Relaxed point defects in InLaN2 (Pna21)

Each is one defect in a periodic cell, named by the atoms that it adds and removes. Nearby atoms may have rearranged, and its site needn't be the most stable one. Unless it was free, the lattice is the bulk crystal's, which may come from another functional.

Mg in place of one In atom (In15La16MgN32, charge -1), relaxed in r2SCAN:
64
Lattice="0 0 11.6004 -6.6217 -7.6797 5.8002 6.6217 -7.6797 5.8002" pbc="T T T"
N 0.653 -2.808 2.381
In -0.481 -0.967 2.843
N -0.335 -0.861 5.023
N -4 -6.657 5.316
N 2.661 -6.63 5.265
N -0.648 -4.875 5.273
In 0.508 -6.685 5.75
In -2.826 -4.863 5.743
In 3.855 -4.827 5.742
La 0.707 -2.892 5.702
N 0.332 -6.82 7.924
N -2.967 -4.681 7.918
N 3.64 -4.706 7.916
N 0.652 -10.493 8.173
N -2.652 -8.724 8.168
N 3.968 -8.715 8.186
N 0.659 -2.802 8.176
La -4.041 -6.73 8.538
In 2.812 -10.528 8.647
La 2.607 -6.733 8.597
La -0.712 -4.778 8.606
In -3.808 -10.529 8.655
In -0.498 -8.679 8.654
In -0.495 -0.984 8.69
N -3.647 -10.655 10.827
N 2.983 -10.671 10.815
N -0.337 -8.543 10.826
N -0.332 -0.827 10.84
N -3.97 -6.637 11.037
N -0.617 -12.591 11.088
N 2.659 -6.645 11.075
N -0.654 -4.869 11.08
La 0.706 -10.607 11.499
La -2.612 -8.609 11.49
La 4.021 -8.64 11.497
In -2.82 -4.836 11.548
La 0.695 -2.845 11.495
Mg 0.483 -14.392 11.584
In 0.499 -6.687 11.555
In 3.823 -4.831 11.552
N 0.338 -14.498 13.682
N 0.33 -6.818 13.726
N -2.986 -4.711 13.723
N 3.654 -4.702 13.725
N 0.66 -10.482 13.975
N -2.664 -8.71 13.972
N 3.966 -8.704 13.971
La -0.69 -12.5 14.359
In -0.504 -8.677 14.448
La 2.605 -6.729 14.404
La -0.714 -4.781 14.402
In -3.802 -10.533 14.455
In 2.818 -10.517 14.458
La -4.033 -6.733 14.472
N -3.65 -10.666 16.624
N 2.979 -10.651 16.629
N -0.338 -8.533 16.618
N -0.647 -12.556 16.852
La 0.704 -10.571 17.295
La -2.623 -8.614 17.293
La 4.052 -8.604 17.302
In 0.504 -14.366 17.351
N 0.344 -14.504 19.518
La -0.698 -12.491 20.244

Mg in place of one In atom (In15La16MgN32, charge +1, atomic moments summing to 1.3 μB), loosely relaxed in r2SCAN:
64
Lattice="0 0 11.6004 -6.6217 -7.6797 5.8002 6.6217 -7.6797 5.8002" pbc="T T T"
N 0.67 -2.75 2.295
In -0.454 -0.939 2.858
N -0.331 -0.843 5.044
N 2.7 -6.72 5.35
N -0.567 -4.82 5.264
In -2.75 -4.798 5.738
La 0.741 -2.869 5.732
In 0.489 -6.68 5.777
In 3.844 -4.82 5.751
N 0.342 -6.783 7.943
N -2.979 -4.684 7.919
N 3.653 -4.684 7.912
N -2.663 -8.714 8.092
N 4.019 -8.738 8.099
N 0.657 -10.436 8.196
N 0.676 -2.802 8.267
La 2.636 -6.747 8.541
In -0.479 -0.996 8.501
In -3.807 -10.519 8.638
In 2.819 -10.508 8.645
In -0.52 -8.633 8.649
La -0.715 -4.793 8.649
La -4.025 -6.718 8.654
N -3.652 -10.663 10.806
N 3.005 -10.63 10.817
N -0.379 -8.492 10.825
N -0.023 -0.586 10.789
N 2.662 -6.644 11.048
N -0.63 -12.47 11.068
N -3.948 -6.628 11.087
N -0.637 -4.827 11.122
La 0.713 -10.512 11.507
La -2.614 -8.625 11.534
La 4.008 -8.603 11.497
La 0.834 -2.912 11.459
In 0.508 -6.669 11.566
In 3.863 -4.889 11.601
In -2.81 -4.808 11.581
Mg 0.297 -14.117 11.773
N 0.342 -6.782 13.743
N -3.02 -4.721 13.747
N 0.335 -14.4 13.772
N 3.642 -4.721 13.764
N 0.662 -10.423 14.003
N -2.678 -8.679 14.008
N 4.005 -8.702 14.021
La -4.051 -6.745 14.416
La -0.715 -4.74 14.369
La -0.716 -12.389 14.484
In -3.771 -10.525 14.469
In 2.812 -10.512 14.48
In -0.507 -8.621 14.484
La 2.602 -6.733 14.453
N -3.525 -10.726 16.639
N -5.328 -8.064 16.605
N 3.016 -10.602 16.654
N -0.446 -8.493 16.656
N -0.6 -12.51 16.958
In 0.519 -14.337 17.346
La 0.71 -10.484 17.341
La -2.717 -8.62 17.279
La 4.144 -8.62 17.286
N 0.368 -14.495 19.516
La -0.693 -12.432 20.206

Mg in place of one In atom (In15La16MgN32, charge +3, atomic moments summing to 1.3 μB), loosely relaxed in r2SCAN:
64
Lattice="0 0 11.6004 -6.6217 -7.6797 5.8002 6.6217 -7.6797 5.8002" pbc="T T T"
N -0.082 -0.353 0.516
N 0.663 -2.866 2.394
In -0.644 -1.337 3.079
N -3.916 -6.638 5.197
N -0.639 -4.882 5.232
N -0.337 -0.922 5.209
N 2.704 -6.681 5.366
In -2.795 -4.828 5.726
In 3.88 -4.823 5.748
La 0.779 -3.039 5.742
In 0.494 -6.695 5.753
N 0.299 -6.751 7.917
N -3.027 -4.766 7.92
N 3.722 -4.623 7.933
N 0.629 -10.412 8.053
N -2.701 -8.62 8.237
In -0.533 -1 8.151
N 3.935 -8.698 8.281
N 0.643 -2.761 8.31
La -4.083 -6.758 8.544
In -0.495 -8.627 8.629
La 2.557 -6.647 8.584
In 2.731 -10.556 8.654
In -3.793 -10.515 8.653
La -0.762 -4.786 8.666
N -3.614 -10.693 10.803
N 2.897 -10.688 10.821
N -0.345 -8.499 10.793
N -3.991 -6.577 10.975
N 2.633 -6.594 11.02
N -0.597 -12.508 11.091
Mg 0.733 -14.005 11.209
N -0.621 -4.815 11.157
La -2.614 -8.611 11.432
La 3.876 -8.612 11.409
In 3.82 -4.829 11.529
La 0.728 -2.879 11.51
La 0.666 -10.506 11.571
In 0.508 -6.675 11.554
In -2.815 -4.784 11.552
N 0.17 -15.029 13.165
N 0.416 -6.893 13.715
N -2.973 -4.669 13.705
N 3.654 -4.672 13.697
N -2.621 -8.717 13.925
N 3.96 -8.73 13.921
N 0.629 -10.587 14.091
La -0.699 -12.559 14.297
La -3.937 -6.733 14.347
La 2.645 -6.712 14.425
La -0.693 -4.881 14.352
In 2.826 -10.555 14.461
In -3.766 -10.473 14.489
In -0.488 -8.699 14.457
N 3.069 -10.562 16.627
N -0.333 -8.534 16.62
N -0.674 -12.618 16.727
N -3.696 -10.644 16.666
La 0.703 -10.589 17.175
La -2.587 -8.589 17.313
In 0.511 -14.325 17.365
La 4.011 -8.584 17.407
N 0.339 -14.443 19.597
La -0.71 -12.346 20.199

Mg in place of one In atom (In15La16MgN32, atomic moments summing to 0.7 μB), loosely relaxed in r2SCAN:
64
Lattice="0 0 11.6004 -6.6217 -7.6797 5.8002 6.6217 -7.6797 5.8002" pbc="T T T"
N 0.659 -2.792 2.376
In -0.491 -0.97 2.85
N -0.347 -0.863 5.025
N -4.001 -6.655 5.317
N 2.657 -6.648 5.279
N -0.648 -4.863 5.275
In -2.822 -4.857 5.737
In 3.835 -4.835 5.746
La 0.716 -2.885 5.714
In 0.499 -6.681 5.755
N 0.335 -6.82 7.929
N -2.979 -4.682 7.913
N 3.653 -4.7 7.921
N 0.654 -10.493 8.179
N -2.649 -8.71 8.187
N 3.967 -8.713 8.159
N 0.658 -2.808 8.193
La -4.04 -6.729 8.537
In 2.813 -10.527 8.643
La 2.609 -6.732 8.599
La -0.715 -4.789 8.607
In -3.803 -10.524 8.656
In -0.493 -8.678 8.663
In -0.491 -0.984 8.67
N -3.638 -10.656 10.828
N 2.972 -10.668 10.812
N -0.321 -8.56 10.836
N -0.301 -0.825 10.834
N -3.972 -6.627 11.023
N -0.637 -12.638 11.074
N 2.659 -6.643 11.076
N -0.653 -4.872 11.082
La 0.701 -10.623 11.499
La -2.612 -8.603 11.495
La 4.009 -8.634 11.508
La 0.703 -2.874 11.502
Mg 0.505 -14.395 11.584
In 0.5 -6.693 11.557
In -2.819 -4.834 11.556
In 3.811 -4.83 11.556
N 0.327 -14.497 13.678
N 0.329 -6.818 13.726
N -2.983 -4.709 13.727
N 3.651 -4.698 13.727
N 0.658 -10.487 13.972
N -2.658 -8.711 13.972
N 3.971 -8.704 13.988
La -0.691 -12.477 14.398
In -0.501 -8.675 14.449
La 2.599 -6.727 14.404
La -0.711 -4.781 14.397
In -3.798 -10.526 14.455
In 2.813 -10.515 14.462
La -4.025 -6.737 14.461
N -3.646 -10.657 16.627
N 2.98 -10.645 16.633
N -0.332 -8.535 16.621
N -0.65 -12.564 16.868
La 0.705 -10.568 17.306
La -2.61 -8.615 17.309
La 4.054 -8.608 17.287
In 0.509 -14.376 17.355
N 0.347 -14.502 19.519
La -0.701 -12.484 20.226

Mg in place of one In atom (In15La16MgN32, charge +2, atomic moments summing to 0.7 μB), loosely relaxed in r2SCAN:
64
Lattice="0 0 11.6004 -6.6217 -7.6797 5.8002 6.6217 -7.6797 5.8002" pbc="T T T"
N 0.678 -2.74 2.263
In -0.455 -0.954 2.855
N -0.322 -0.874 5.042
N -0.597 -4.866 5.211
N 2.696 -6.736 5.359
In 3.834 -4.825 5.746
La 0.749 -2.893 5.742
In 0.492 -6.707 5.78
In -2.614 -4.568 5.81
N 0.328 -6.77 7.941
N -2.991 -4.722 7.898
N 3.639 -4.685 7.905
N -2.674 -8.701 8.096
N 4.02 -8.74 8.093
N 0.658 -10.43 8.172
N 0.668 -2.822 8.294
La 2.63 -6.742 8.527
In -0.494 -1.012 8.489
In -3.808 -10.523 8.62
In 2.811 -10.505 8.622
In -0.522 -8.635 8.635
La -4.042 -6.749 8.709
La -0.708 -4.821 8.721
N -3.674 -10.677 10.792
N 2.98 -10.617 10.802
N -0.37 -8.486 10.811
N 0.027 -0.534 10.776
N 2.667 -6.623 11.033
N -0.637 -12.454 11.089
N -3.953 -6.654 11.176
N -0.636 -4.827 11.177
La 0.844 -2.889 11.446
La 0.691 -10.5 11.528
La -2.598 -8.66 11.525
La 4.009 -8.56 11.476
In 0.524 -6.679 11.574
In 3.86 -4.874 11.607
In -2.818 -4.813 11.607
Mg 0.275 -14.102 11.801
N 0.365 -6.808 13.744
N 0.345 -14.409 13.79
N -3.014 -4.724 13.778
N 3.648 -4.726 13.768
N 0.659 -10.437 14.021
N -2.675 -8.694 13.997
N 3.995 -8.731 13.989
La -4.072 -6.768 14.319
La -0.686 -4.742 14.296
La -0.732 -12.393 14.485
In -3.766 -10.531 14.475
In 2.802 -10.518 14.482
In -0.51 -8.627 14.489
La 2.615 -6.741 14.46
N 3.032 -10.615 16.647
N -5.284 -8.012 16.586
N -3.515 -10.698 16.657
N -0.462 -8.497 16.657
N -0.609 -12.516 16.949
In 0.488 -14.345 17.342
La 0.701 -10.492 17.323
La -2.727 -8.591 17.27
La 4.151 -8.628 17.295
N 0.324 -14.505 19.504
La -0.692 -12.426 20.218
